Relaxed structures: R-3 CaSnO3(10-14) on Fm-3m CaS(100)

2 cells of CaSnO3(10-14) on 6 of CaS(100), with [1-210] along [001]; the film is strained by +4.8% and +3.3% in the plane and −3.2% along its normal. The learned potential PET-MAD placed the film on the substrate, for up to three pairs of terminations. DFT then relaxed up to 6 Å on each side of the interface, with the rest of the substrate held and the rest of the film rigid, and the same atoms of each slab alone.

The interface (70 Ca, 84 O, 42 S and 28 Sn atoms), relaxed in r2SCAN+rVV10:
224
Lattice="4.0193 4.0193 0 -12.0579 12.0579 0 0 0 51.84" pbc="T T F"
S -2.006 2.008 6.734
S -6.026 6.027 6.734
S -2.006 6.027 6.734
S -10.045 10.046 6.734
S -6.026 10.046 6.734
S -10.045 14.066 6.734
Ca -4.016 4.017 6.815
Ca 0.003 4.017 6.815
Ca -8.035 8.036 6.815
Ca -4.016 8.036 6.815
Ca -12.055 12.055 6.815
Ca -8.035 12.055 6.815
S 0 -0.001 9.608
Ca -2.007 2.009 9.574
S -4.019 4.019 9.608
S 0.001 4.019 9.608
Ca -6.027 6.028 9.574
Ca -2.007 6.028 9.574
S -8.038 8.038 9.608
S -4.019 8.038 9.608
Ca -10.046 10.047 9.574
Ca -6.027 10.047 9.574
S -8.038 12.057 9.608
Ca -10.046 14.067 9.574
Ca 0 0 12.431
S -2.01 2.01 12.431
S 2.01 2.01 12.431
Ca -4.019 4.019 12.431
Ca 0 4.019 12.431
S -6.029 6.029 12.431
S -2.01 6.029 12.431
Ca -8.039 8.039 12.431
Ca -4.019 8.039 12.431
S -10.048 10.048 12.431
S -6.029 10.048 12.431
Ca -8.039 12.058 12.431
S 0 0 15.273
Ca -2.01 2.01 15.273
Ca 2.01 2.01 15.273
S -4.019 4.019 15.273
S 0 4.019 15.273
Ca -6.029 6.029 15.273
Ca -2.01 6.029 15.273
S -8.039 8.039 15.273
S -4.019 8.039 15.273
Ca -10.048 10.048 15.273
Ca -6.029 10.048 15.273
S -8.039 12.058 15.273
Ca 0 0 18.115
S -2.01 2.01 18.115
S 2.01 2.01 18.115
Ca -4.019 4.019 18.115
Ca 0 4.019 18.115
S -6.029 6.029 18.115
S -2.01 6.029 18.115
Ca -8.039 8.039 18.115
Ca -4.019 8.039 18.115
S -10.048 10.048 18.115
S -6.029 10.048 18.115
Ca -8.039 12.058 18.115
S -7.982 12.115 20.849
S -0.079 3.957 20.937
Ca -2.106 5.924 20.875
Ca -9.981 10.103 20.897
Ca 1.941 1.996 20.973
Ca 1.929 5.955 21.022
Ca -5.971 6.094 21.047
S -0.13 7.909 20.988
S -3.954 8.086 20.977
S -7.926 8.157 20.959
Ca -5.892 10.14 20.959
S -8.076 16.034 20.978
S -2.395 5.497 23.547
Ca -7.926 12.201 23.542
S -9.889 10.155 23.731
S 1.826 1.96 23.8
Ca -0.219 3.854 23.773
Ca -3.794 8.16 23.804
S -5.661 10.332 23.813
Ca -7.766 8.438 23.855
Ca -8.053 15.883 23.857
S -5.933 6.333 24
Ca -0.375 7.62 24.028
S 1.922 5.724 24.096
O -2.343 7.42 25.457
O -8.138 12.459 25.66
O -0.815 4.25 25.984
O -7.648 9.588 26.076
Sn -2.574 5.373 26.17
O -11.259 11.571 26.194
O 0.265 7.702 26.344
Sn -9.226 10.842 26.4
Ca 0.191 1.932 26.5
Ca -6.008 11.194 26.584
Ca -5.79 7.865 26.718
Ca 0.78 5.495 26.857
O -4.538 6.011 27.064
Sn -1.77 8.376 27.115
Sn -8.189 13.942 27.115
O -3.809 9.057 27.217
O 2.055 2.863 27.259
O -6.198 13.367 27.392
O -1.846 6.321 27.84
O -8.687 12.06 28.046
O -1.28 1.571 28.224
O -7.312 7.574 28.299
O -5.896 10.332 28.881
O 0.253 4.364 29.046
O -8.005 14.766 29.039
O -1.865 8.778 29.127
Sn 2.237 3.655 29.211
Sn -3.793 9.749 29.163
Ca -3.906 6.053 29.443
Ca -6.633 12.493 29.497
Ca -0.545 6.527 29.653
Ca -10.112 11.892 29.721
Sn -0.821 2.746 29.872
Sn -6.897 8.772 29.881
O -4.831 8.142 30.034
O 1.174 2.064 30.087
O -2.67 3.699 30.065
O -8.775 9.658 30.159
O 2.695 4.848 30.818
O -3.334 10.877 30.818
O -2.102 6.282 31.148
O -8.131 12.311 31.148
O -0.672 3.464 31.838
O -6.701 9.493 31.838
O -4.602 5.061 31.889
O -10.631 11.09 31.889
Sn -2.546 4.384 32.089
Sn -8.575 10.412 32.089
Ca 0.612 1.232 32.288
Ca -5.417 7.261 32.288
Ca 1.244 4.617 32.558
Ca -4.785 10.646 32.558
Sn -1.628 7.494 32.758
Sn -7.657 13.523 32.758
O 0.429 6.814 32.958
O -3.502 8.413 33.01
O -5.6 12.843 32.958
O -9.531 14.442 33.01
O -2.072 5.595 33.699
O -8.101 11.624 33.699
O -0.84 1 34.029
O -6.869 7.029 34.029
O -1.419 8.23 34.719
O -7.448 14.259 34.719
O 0.68 3.799 34.77
O -5.349 9.828 34.77
Sn 2.736 3.121 34.971
Sn -3.293 9.15 34.971
Ca -0.136 5.999 35.17
Ca -6.165 12.028 35.17
Ca -3.522 5.364 35.44
Ca -9.551 11.393 35.44
Sn -0.365 2.212 35.639
Sn -6.394 8.241 35.639
O -4.338 7.561 35.839
O -10.367 13.59 35.839
O -2.24 3.131 35.891
O -8.268 9.16 35.891
O 3.21 4.332 36.58
O -2.819 10.361 36.58
O -1.587 5.767 36.91
O -7.616 11.796 36.91
O -0.157 2.948 37.601
O -6.186 8.977 37.601
O -4.087 4.546 37.652
O -10.116 10.575 37.652
Sn -2.031 3.868 37.852
Sn -8.06 9.897 37.852
Ca -4.902 6.746 38.051
Ca -10.931 12.775 38.051
Ca 1.759 4.101 38.321
Ca -4.269 10.13 38.321
Sn -1.113 6.978 38.52
Sn -7.141 13.007 38.52
O 0.944 6.299 38.72
O -5.085 12.328 38.72
O -2.987 7.898 38.772
O -9.016 13.927 38.772
O -1.557 5.08 39.462
O -7.585 11.109 39.462
O -0.324 0.485 39.791
O -6.353 6.514 39.791
O -0.921 7.707 40.473
O -6.95 13.736 40.473
O 1.209 3.256 40.574
O -4.819 9.285 40.574
Sn -2.781 8.615 40.743
Sn -8.81 14.644 40.743
Ca 0.39 5.444 40.927
Ca -5.638 11.473 40.927
Ca -3.011 4.783 41.139
Ca -9.04 10.812 41.139
Sn 0.143 1.658 41.43
Sn -5.885 7.687 41.43
O -1.706 2.565 41.634
O -3.836 6.999 41.588
O -7.735 8.594 41.634
O -9.864 13.028 41.588
O 3.697 3.797 42.375
O -2.332 9.825 42.375
O -1.163 5.176 42.508
O -7.192 11.205 42.508
O 0.349 2.329 43.44
O -3.641 3.972 43.362
O -5.68 8.358 43.44
O -9.671 10.001 43.362
Sn -1.596 3.318 43.614
Sn -7.625 9.347 43.614
Ca -4.168 6.181 43.745
Ca -10.197 12.21 43.745
Ca 2.156 3.566 44.021
Ca -3.873 9.595 44.021
Sn -0.694 6.335 44.128
Sn -6.723 12.364 44.128
O 1.373 5.715 44.294
O -4.656 11.743 44.294
O -2.394 7.407 44.443
O -8.423 13.436 44.443
O -1.151 4.588 45.098
O -7.18 10.617 45.098

The strained slab of R-3 CaSnO3(10-14) alone (28 Ca, 84 O and 28 Sn atoms), relaxed in r2SCAN+rVV10:
140
Lattice="4.0193 4.0193 0 -12.0579 12.0579 0 0 0 33.6" pbc="T T F"
O -2.529 6.786 7.02
O -8.558 12.815 7.02
O -1.281 3.982 7.671
O -7.31 10.011 7.671
O -5.035 5.645 7.81
O -11.063 11.674 7.81
Sn -2.976 5.039 7.989
Sn -9.005 11.068 7.989
Ca 0.216 1.761 8.088
Ca -5.813 7.79 8.088
Ca 0.5 5.187 8.362
Ca -5.529 11.216 8.362
Sn -2.066 8.049 8.502
Sn -8.095 14.078 8.501
O 2.017 3.005 8.669
O -4.012 9.034 8.669
O -0.02 7.4 8.75
O -6.049 13.429 8.75
O -2.507 6.187 9.606
O -8.536 12.216 9.606
O -1.331 1.543 9.731
O -7.36 7.572 9.731
O 0.168 4.366 10.519
O -1.963 8.804 10.473
O -5.861 10.395 10.519
O -7.992 14.833 10.473
Sn 2.218 3.682 10.675
Sn -3.811 9.711 10.675
Ca -0.653 6.583 10.973
Ca -6.681 12.612 10.973
Ca -4.055 5.916 11.19
Ca -10.084 11.945 11.19
Sn -0.884 2.749 11.365
Sn -6.913 8.778 11.365
O 1.155 2.083 11.525
O -4.873 8.111 11.525
O -2.742 3.653 11.635
O -8.771 9.682 11.635
O 2.687 4.851 12.313
O -3.342 10.88 12.313
O -2.11 6.285 12.643
O -8.139 12.314 12.643
O -0.68 3.467 13.333
O -6.709 9.496 13.333
O -4.61 5.064 13.384
O -10.639 11.093 13.384
Sn -2.554 4.387 13.584
Sn -8.583 10.415 13.584
Ca 0.604 1.235 13.783
Ca -5.425 7.264 13.783
Ca 1.236 4.62 14.053
Ca -4.793 10.649 14.053
Sn -1.636 7.497 14.253
Sn -7.664 13.525 14.253
O 0.421 6.817 14.452
O -3.51 8.416 14.504
O -5.608 12.846 14.452
O -9.539 14.445 14.504
O -2.08 5.598 15.194
O -8.108 11.627 15.194
O -0.847 1.003 15.524
O -6.876 7.032 15.524
O -1.427 8.233 16.214
O -7.456 14.262 16.214
O 0.672 3.802 16.265
O -5.357 9.831 16.265
Sn 2.728 3.124 16.465
Sn -3.301 9.153 16.465
Ca -0.144 6.002 16.665
Ca -6.172 12.031 16.665
Ca -3.53 5.367 16.934
Ca -9.559 11.396 16.934
Sn -0.373 2.215 17.134
Sn -6.402 8.244 17.134
O -4.346 7.564 17.334
O -10.375 13.593 17.334
O -2.247 3.135 17.386
O -8.276 9.163 17.386
O 3.202 4.335 18.075
O -2.827 10.364 18.075
O -1.595 5.77 18.405
O -7.624 11.799 18.405
O -0.165 2.951 19.096
O -4.095 4.549 19.147
O -6.193 8.98 19.096
O -10.124 10.578 19.147
Sn -2.039 3.871 19.347
Sn -8.068 9.9 19.347
Ca -4.91 6.749 19.546
Ca -10.939 12.778 19.546
Ca 1.752 4.104 19.816
Ca -4.277 10.133 19.816
Sn -1.12 6.981 20.015
Sn -7.149 13.01 20.015
O 0.936 6.302 20.215
O -5.093 12.331 20.215
O -2.995 7.901 20.267
O -9.024 13.93 20.267
O -1.564 5.083 20.956
O -7.593 11.112 20.956
O -0.332 0.488 21.286
O -6.361 6.517 21.286
O -0.929 7.71 21.968
O -6.958 13.739 21.968
O 1.202 3.259 22.069
O -4.827 9.288 22.069
Sn -2.789 8.618 22.238
Sn -8.818 14.647 22.238
Ca 0.383 5.447 22.422
Ca -5.646 11.476 22.422
Ca -3.019 4.786 22.634
Ca -9.048 10.815 22.634
Sn 0.136 1.661 22.924
Sn -5.893 7.69 22.924
O -1.714 2.568 23.129
O -3.843 7.002 23.083
O -7.743 8.597 23.129
O -9.872 13.031 23.083
O 3.689 3.8 23.87
O -2.34 9.829 23.87
O -1.171 5.179 24.002
O -7.199 11.208 24.002
O 0.341 2.332 24.935
O -3.649 3.975 24.857
O -5.688 8.361 24.935
O -9.678 10.004 24.857
Sn -1.603 3.321 25.109
Sn -7.632 9.35 25.109
Ca -4.176 6.184 25.24
Ca -10.205 12.213 25.24
Ca 2.148 3.569 25.516
Ca -3.881 9.598 25.516
Sn -0.702 6.338 25.623
Sn -6.731 12.367 25.623
O 1.365 5.718 25.789
O -4.663 11.746 25.789
O -2.402 7.41 25.937
O -8.431 13.439 25.937
O -1.159 4.591 26.593
O -7.188 10.62 26.593
